Relaxed structures from a DFT study of an O vacancy near the interface of monoclinic HfO2(001) on amorphous SiO2

They can include metastable forms and reference structures, such as a clean host or a free molecule. Learned potentials proposed many of the starting structures, and made any amorphous part.

A reaction's end (HHf50O177Si39, net moment 1 μB), relaxed in HSE06:
267
Lattice="11.4649 0 0 0.1224 11.5557 0 0 0 26.6217" pbc="T T T"
O 10.522 1.844 0.107
O 0.558 4.092 0.051
O 2.904 8.66 0.084
O 7.962 8.837 0.093
O 3.481 11.338 0.095
O 1.231 6.736 0.225
O 6.171 4.165 0.313
O 2.805 2.313 0.511
O 9.636 5.297 0.508
O 0.608 9.305 0.518
O 7.48 0.272 0.608
O 5.492 7.029 0.732
Hf 5.716 11.413 0.655
Hf 3.584 6.791 0.906
Hf 10.015 9.018 0.968
Hf 0.805 2.24 1.225
Hf 7.771 4.495 1.256
Hf 9.144 0.799 1.408
Hf 4.738 3.203 1.389
Hf 0.142 5.592 1.584
Hf 2.426 10.106 1.555
Hf 6.837 8.01 1.674
O 1.216 0.325 1.782
O 8.326 2.693 1.819
O 3.629 4.925 1.75
O 5.862 9.747 1.878
O 10.64 7.355 2.001
O 5.478 1.457 2.354
O 10.142 10.698 2.4
O 0.917 3.782 2.544
O 7.755 6.179 2.464
O 3.295 8.354 2.558
O 10.837 1.751 2.741
O 8.631 8.678 2.714
O 6.314 4.026 2.83
O 1.661 6.269 2.843
O 3.859 10.966 2.797
O 3.553 2.866 3.221
O 10.329 5.12 3.222
O 8.153 0.564 3.278
O 1.262 9.747 3.27
O 5.896 7.591 3.48
Hf 0.229 0.008 3.657
Hf 7.157 2.298 3.688
Hf 2.63 4.632 3.696
Hf 9.505 6.976 3.709
Hf 4.845 9.358 3.746
Hf 3.979 1.066 4.03
Hf 1.778 7.939 4.128
Hf 8.677 10.31 4.1
Hf 10.868 3.362 4.159
Hf 6.325 5.701 4.175
O 1.946 0.802 4.416
O 8.865 3.043 4.513
O 4.33 5.403 4.479
O 6.664 10.041 4.457
O 11.232 7.574 4.566
O 5.87 1.33 5.033
O 10.555 10.568 5.048
O 1.316 3.652 5.104
O 8.226 5.944 5.117
O 3.651 8.266 5.154
O 11.166 1.48 5.345
O 6.615 3.792 5.39
O 2.078 6.09 5.418
O 8.961 8.4 5.37
O 4.39 10.734 5.352
O 3.606 2.06 5.902
O 1.372 8.983 5.919
O 8.29 11.316 5.921
O 10.507 4.397 5.956
O 5.965 6.61 6.045
Hf 1.605 1.753 6.29
Hf 8.491 4.068 6.348
Hf 10.861 8.638 6.343
Hf 6.291 10.978 6.295
Hf 3.938 6.373 6.375
Hf 9.912 0.433 6.718
Hf 5.326 2.768 6.72
Hf 3.112 9.672 6.744
Hf 0.78 5.08 6.79
Hf 7.708 7.366 6.79
O 2.145 11.463 7.049
O 8.982 2.252 7.142
O 4.37 4.547 7.139
O 6.723 9.142 7.102
O 11.318 6.869 7.233
O 10.885 10.294 7.648
O 6.213 1.065 7.659
O 1.658 3.368 7.72
O 8.578 5.669 7.77
O 4.005 7.976 7.76
O 4.791 10.536 7.936
O 0.111 1.303 7.966
O 7.03 3.636 7.995
O 2.454 5.933 8.036
O 9.36 8.21 8.033
O 8.828 0.096 8.52
O 4.288 2.449 8.545
O 2.017 9.323 8.51
O 11.163 4.72 8.623
O 6.674 7.054 8.674
Hf 7.916 1.886 8.909
Hf 5.674 8.825 8.94
Hf 1.098 11.131 8.889
Hf 3.325 4.223 8.971
Hf 10.237 6.528 9.066
Hf 4.704 0.613 9.291
Hf 0.162 2.907 9.388
Hf 7.11 5.224 9.432
Hf 2.492 7.571 9.449
Hf 9.381 9.849 9.366
O 2.708 0.289 9.679
O 7.391 9.56 9.734
O 5.101 4.915 9.841
O 9.641 2.45 9.882
O 0.529 7.124 9.916
O 11.257 10.162 10.206
O 6.586 0.866 10.26
O 2.028 3.197 10.324
O 8.971 5.395 10.403
O 4.426 7.759 10.377
O 7.341 3.312 10.539
O 5.136 10.248 10.518
O 0.476 1.019 10.583
O 2.836 5.616 10.623
O 9.698 7.935 10.724
O 4.32 1.628 11.086
O 2.109 8.845 11.107
O 8.968 10.974 11.145
O 11.253 3.882 11.263
O 6.72 6.145 11.484
Hf 2.333 1.243 11.554
Hf 9.217 3.641 11.6
Hf 4.716 5.943 11.599
Hf 7.058 10.485 11.61
Hf 0.112 8.263 11.71
Hf 10.632 0 11.849
Hf 6.125 2.225 11.804
Hf 3.845 9.489 11.899
Hf 1.552 4.606 12.035
O 2.984 11.149 12.345
Hf 8.399 7.045 12.374
O 7.523 8.783 12.377
O 5.022 3.898 12.461
O 1.459 6.863 12.548
O 11.004 9.844 12.703
O 9.621 1.669 12.816
O 7.192 0.695 12.89
O 2.56 2.926 12.899
O 4.003 7.712 12.973
O 7.606 3.095 13.054
O 9.358 4.953 13.1
O 5.427 10.563 13.087
O 0.642 0.63 13.227
O 3.294 5.387 13.241
O 10.467 7.09 13.19
O 4.778 1.678 13.637
Si 4.022 3.214 13.575
Si 2.72 6.876 13.557
Si 8.231 1.726 13.663
O 0.474 4.797 13.662
Si 10.589 5.601 13.95
Si 5 0.11 14.239
O 7.949 6.888 14.317
O 1.578 9.77 14.265
Si 0.756 11.203 14.502
O 2.315 7.356 15.035
O 3.857 11.146 15.05
O 4.071 3.725 15.07
O 10.716 10.888 15.082
O 8.163 1.697 15.285
O 6.098 0.266 15.4
Si 1.63 8.737 15.525
O 10.426 5.431 15.556
O 8.958 8.91 15.658
O 1.415 0.286 15.798
Si 8.067 7.54 15.765
O 0.1 8.565 15.977
Si 10.335 9.634 16.05
Si 6.871 1.376 16.265
Si 2.87 11.066 16.308
O 6.595 7.845 16.352
O 5.984 2.718 16.548
Si 4.593 3.568 16.583
O 2.524 9.507 16.64
O 8.7 6.6 16.95
Si 10.068 5.767 17.097
O 4.723 5.052 17.198
O 3.415 2.812 17.376
O 10.232 10.197 17.542
O 3.381 0.198 17.61
O 7.216 0.712 17.695
O 11.225 6.691 17.746
O 2.335 6.19 17.752
Si 6.041 8.26 17.802
O 4.536 7.636 17.894
O 6.269 9.852 17.875
Si 3.923 6.138 18.123
O 9.964 4.529 18.183
Si 3.047 1.597 18.353
O 1.485 1.606 18.712
Si 1.031 6.401 18.685
Si 7.013 11.021 18.707
O 6.813 7.67 19.118
Si 10.036 10.506 19.097
O 10.704 0.307 19.45
O 8.439 10.614 19.375
H 3.879 5.707 19.53
O 4 1.726 19.64
Si 10.722 4.293 19.634
O 0.672 5.085 19.562
O 1.281 7.647 19.667
Si 0.36 1.384 19.853
Si 6.266 6.34 19.875
O 5.937 11.353 19.859
O 11.017 2.759 19.984
O 10.722 9.336 19.986
O 7.497 5.388 20.27
Si 0.71 8.865 20.529
O 1.812 10.064 20.465
Si 4.82 0.775 20.655
O 9.876 4.811 20.92
O 1.151 0.933 21.213
O 5.434 6.7 21.251
O 5.853 1.686 21.487
Si 8.405 4.974 21.537
O 3.79 11.545 21.516
Si 2.198 11.191 21.579
O 5.248 4.146 21.927
O 7.782 3.574 22.14
O 0.556 8.437 22.085
Si 6.28 2.97 22.345
Si 5.057 5.672 22.442
O 8.367 6.184 22.638
O 3.582 5.809 23.037
O 1.754 10.565 23.026
Si 0.769 9.309 23.424
O 6.043 5.882 23.705
O 6.081 2.457 23.877
Si 7.444 6.617 23.918
O 10.809 9.816 23.966
O 7.171 8.177 24.214
O 10.164 0.706 24.337
O 11.286 2.986 24.417
O 1.748 4.694 24.355
Si 3.265 5.19 24.511
O 8.313 10.42 24.491
O 3.547 1.446 24.585
O 1.352 8.384 24.608
O 10.746 5.498 24.757
Si 9.837 10.773 24.805
Si 4.832 2.438 24.882
O 4.188 3.906 24.889
Si 0.375 4.365 25.062
Si 11.126 1.619 25.211
O 8.172 6.022 25.241
Si 7.308 9.411 25.274
O 1.157 1.077 25.684
O 3.499 6.242 25.657
O 5.977 10.194 25.697
Si 9.698 6.205 25.757
Si 2.793 1.107 25.982
O 10.162 7.706 26.012
Si 1.405 8.216 26.204
O 5.231 1.843 26.356
O 9.996 10.767 26.422
